Relaxed point defects in CuCNS (P63mc)

Each is one defect in a periodic cell, named by the atoms that it adds and removes. Nearby atoms may have rearranged, and its site needn't be the most stable one. Unless it was free, the lattice is the bulk crystal's, which may come from another functional.

Sb in place of one S atom (C14Cu14N14S13Sb, charge -1), loosely relaxed in r2SCAN:
56
Lattice="1.8945 9.8439 0 -7.5778 6.5626 0 -1.8945 3.2813 10.9145" pbc="T T T"
Cu -1.879 5.456 0.008
Cu -0.018 8.741 0.001
Cu -5.687 12.028 0
N -0.045 2.214 1.756
N -5.645 5.461 1.816
N -1.871 5.497 1.889
N -3.761 8.8 1.879
N -0.041 8.76 1.883
N -5.668 12.024 1.885
N -1.903 11.953 1.881
C -7.62 8.749 2.924
C -5.62 5.437 2.989
C -1.921 5.504 3.059
C -0.028 8.712 3.054
C -3.746 8.792 3.05
C -1.96 11.951 3.052
C -5.668 12.086 3.055
S -3.685 15.267 4.635
S -1.958 5.509 4.704
S -0.018 8.667 4.699
S -3.746 8.774 4.696
S -2.01 11.956 4.697
S -5.696 12.157 4.7
Sb -7.581 8.749 5.024
Cu -3.744 4.282 5.434
Cu -5.612 14.353 5.45
Cu -5.511 7.536 5.543
Cu -1.911 7.661 5.455
Cu -0.189 10.814 5.544
Cu -3.923 10.934 5.455
Cu -7.565 11.145 5.537
N -1.903 7.682 7.327
N -3.905 10.931 7.342
N -1.907 14.123 7.308
N -5.624 14.324 7.332
N -5.322 7.427 7.41
N -0.381 10.715 7.418
N -7.557 11.373 7.398
C -1.891 7.695 8.496
C -3.856 10.933 8.512
C -1.917 14.15 8.478
C -5.65 14.284 8.502
C -5.457 7.511 8.571
C -0.221 10.81 8.575
C -7.545 11.187 8.555
S -1.884 7.662 10.148
S -1.884 14.194 10.128
S -5.657 7.631 10.207
S -7.555 10.942 10.188
S -3.801 10.932 10.165
S -5.674 14.235 10.155
S -7.579 17.504 10.21
Cu -1.906 5.466 10.813
Cu -7.564 8.742 10.837
Cu -5.674 12.059 10.91
Cu -3.757 15.279 10.913

Sb in place of one S atom (C14Cu14N14S13Sb, charge +1, atomic moments summing to 1.5 μB), loosely relaxed in r2SCAN:
56
Lattice="1.8945 9.8439 0 -7.5778 6.5626 0 -1.8945 3.2813 10.9145" pbc="T T T"
N -0.029 2.204 1.764
N -5.667 5.478 1.868
N -1.849 5.501 1.873
N -3.778 8.768 1.868
N -0.021 8.786 1.871
N -5.685 12.002 1.867
N -1.876 11.97 1.869
C -7.605 8.746 2.929
C -5.674 5.458 3.036
C -1.884 5.516 3.041
C -3.786 8.766 3.036
C -0.009 8.758 3.039
C -5.696 12.019 3.035
C -1.902 11.983 3.036
S -1.958 5.53 4.695
S 0.013 8.693 4.695
S -3.774 8.806 4.691
S -5.683 12.037 4.692
S -1.945 12.034 4.693
S -3.799 15.252 4.692
Sb -7.596 8.731 5.049
Cu -3.785 4.359 5.443
Cu -1.909 7.717 5.444
Cu -3.82 10.976 5.449
Cu -5.665 14.187 5.447
Cu -5.405 7.487 5.535
Cu -0.278 10.774 5.534
Cu -7.618 11.236 5.53
N -1.895 7.71 7.317
N -3.83 10.945 7.329
N -5.673 14.224 7.325
N -1.881 14.181 7.311
N -5.435 7.492 7.418
N -0.269 10.795 7.419
N -7.596 11.208 7.404
C -1.89 7.695 8.485
C -3.809 10.943 8.499
C -5.673 14.228 8.494
C -1.893 14.187 8.48
C -5.541 7.564 8.581
C -0.136 10.862 8.579
C -7.569 11.076 8.566
S -1.885 7.666 10.137
S -5.678 14.232 10.148
S -1.888 14.196 10.131
S -5.659 7.635 10.223
S -7.553 10.945 10.206
S -3.792 10.932 10.153
S -7.576 17.501 10.22
Cu -1.913 5.476 10.819
Cu -7.564 8.745 10.899
Cu -3.767 8.744 10.911
Cu -1.918 12.019 10.91
Cu -5.666 12.061 10.905
Cu -7.583 15.306 10.904
Cu -3.767 15.262 10.906

Sb in place of one S atom (C14Cu14N14S13Sb, charge +3), loosely relaxed in r2SCAN:
56
Lattice="1.8945 9.8439 0 -7.5778 6.5626 0 -1.8945 3.2813 10.9145" pbc="T T T"
N -0.03 2.191 1.773
N -5.702 5.489 1.878
N -1.861 5.522 1.88
N -3.796 8.763 1.873
N -0.025 8.809 1.873
N -5.696 11.995 1.871
N -1.887 11.993 1.872
C -7.603 8.74 2.939
C -5.714 5.459 3.044
C -1.882 5.55 3.046
C -3.812 8.766 3.04
C -0.012 8.8 3.04
C -5.708 11.996 3.038
C -1.895 12.01 3.039
S -1.949 5.585 4.706
S -3.814 8.811 4.7
S 0.031 8.752 4.703
S -5.698 11.98 4.702
S -1.918 12.089 4.7
S -3.828 15.248 4.705
Sb -7.595 8.748 5.048
Cu -1.893 7.799 5.445
Cu -3.785 11.01 5.444
Cu -3.776 4.431 5.453
Cu -5.437 7.496 5.535
Cu -0.31 10.804 5.541
Cu -7.627 11.239 5.522
Cu -5.685 14.141 5.451
N -3.782 4.376 7.322
N -1.901 7.729 7.323
N -3.803 10.961 7.331
N -5.713 14.192 7.334
N -5.457 7.517 7.421
N -0.229 10.849 7.42
N -7.603 11.15 7.396
C -1.897 7.704 8.491
C -3.797 10.953 8.499
C -5.699 14.209 8.503
C -1.901 14.213 8.49
C -5.573 7.581 8.584
C -0.118 10.889 8.583
C -7.581 11.041 8.559
S -1.896 7.656 10.145
S -1.908 14.212 10.143
S -5.696 7.643 10.227
S -7.572 10.944 10.202
S -3.796 10.937 10.157
S -5.7 14.22 10.16
S -7.586 17.498 10.228
Cu -1.934 5.454 10.826
Cu -3.789 8.726 10.91
Cu -7.594 8.752 10.899
Cu -5.689 12.029 10.906
Cu -1.922 12.035 10.906
Cu -7.595 15.297 10.902
Cu -3.82 15.251 10.907

Sb in place of one S atom (C14Cu14N14S13Sb, atomic moments summing to 0.7 μB), loosely relaxed in r2SCAN:
56
Lattice="1.8945 9.8439 0 -7.5778 6.5626 0 -1.8945 3.2813 10.9145" pbc="T T T"
Cu -1.868 5.456 0.007
Cu -0.018 8.745 0.003
Cu -3.767 8.783 0.031
Cu -5.659 12.02 0.016
N -0.052 2.217 1.769
N -5.645 5.444 1.879
N -1.847 5.52 1.887
N -3.771 8.782 1.912
N -0.011 8.791 1.883
N -1.887 11.944 1.88
N -5.681 12.002 1.896
C -7.632 8.756 2.935
C -5.642 5.415 3.049
C -1.934 11.962 3.048
C -1.893 5.556 3.055
C -3.776 8.773 3.082
C 0.016 8.773 3.051
C -5.705 12.017 3.065
S -1.968 5.595 4.703
S 0.053 8.726 4.702
S -3.777 8.761 4.733
S -5.726 12.032 4.718
S -2.016 12.025 4.698
S -3.734 15.225 4.697
Sb -7.625 8.775 5.029
Cu -3.714 4.362 5.446
Cu -5.556 7.525 5.54
Cu -1.854 7.756 5.455
Cu -3.868 10.926 5.476
Cu -7.663 11.202 5.547
Cu -5.638 14.192 5.453
Cu -0.32 10.794 5.553
N -1.853 7.748 7.33
N -5.658 14.228 7.337
N -1.853 14.154 7.316
N -5.368 7.432 7.423
N -0.298 10.782 7.439
N -3.857 10.948 7.357
N -7.597 11.276 7.426
C -1.861 7.724 8.498
C -3.826 10.946 8.527
C -5.667 14.227 8.507
C -1.878 14.167 8.484
C -5.482 7.517 8.585
C -0.154 10.85 8.599
C -7.56 11.117 8.584
S -1.87 7.673 10.149
S -1.875 14.196 10.135
S -5.644 7.626 10.227
S -7.551 10.941 10.224
S -3.792 10.933 10.18
S -5.668 14.225 10.161
S -7.566 17.502 10.239
Cu -1.91 5.491 10.826
Cu -7.548 8.742 10.907
Cu -3.76 15.266 10.91

Sb in place of one S atom (C14Cu14N14S13Sb, charge +2, atomic moments summing to 0.7 μB), loosely relaxed in r2SCAN:
56
Lattice="1.8945 9.8439 0 -7.5778 6.5626 0 -1.8945 3.2813 10.9145" pbc="T T T"
Cu -5.667 5.457 0
Cu -1.882 5.468 0.006
Cu -3.779 8.745 0.015
Cu -0.018 8.751 0.004
Cu -5.686 12.016 0.004
Cu -1.893 11.968 0
N -0.032 2.204 1.783
N -5.665 5.468 1.895
N -1.842 5.526 1.889
N -3.779 8.764 1.896
N 0.001 8.804 1.886
N -5.691 11.988 1.887
N -1.872 11.96 1.882
C -7.617 8.749 2.948
C -1.896 11.981 3.049
C -5.674 5.442 3.062
C -1.871 5.561 3.056
C -3.796 8.759 3.065
C 0.023 8.794 3.053
C -5.713 11.983 3.055
S -1.949 5.6 4.715
S 0.057 8.743 4.713
S -3.806 8.792 4.724
S -5.706 11.976 4.718
S -1.946 12.053 4.71
S -3.799 15.236 4.723
Sb -7.651 8.732 5.074
Cu -3.736 4.381 5.457
Cu -5.481 7.501 5.546
Cu -1.877 7.803 5.454
Cu -3.805 10.974 5.472
Cu -7.639 11.236 5.547
Cu -5.68 14.139 5.459
Cu -0.34 10.766 5.564
N -3.737 4.347 7.332
N -1.864 7.749 7.335
N -5.683 14.186 7.348
N -5.46 7.495 7.438
N -0.241 10.828 7.443
N -3.811 10.957 7.358
N -7.611 11.174 7.426
C -1.874 7.713 8.503
C -3.795 10.954 8.527
C -5.681 14.203 8.517
C -1.869 14.196 8.5
C -5.555 7.565 8.602
C -0.112 10.878 8.605
C -7.575 11.054 8.589
S -5.665 7.632 10.245
S -1.889 7.665 10.156
S -7.552 10.929 10.23
S -3.785 10.94 10.182
S -5.681 14.215 10.172
S -1.887 14.202 10.152
S -7.564 17.5 10.247
Cu -1.914 5.472 10.834
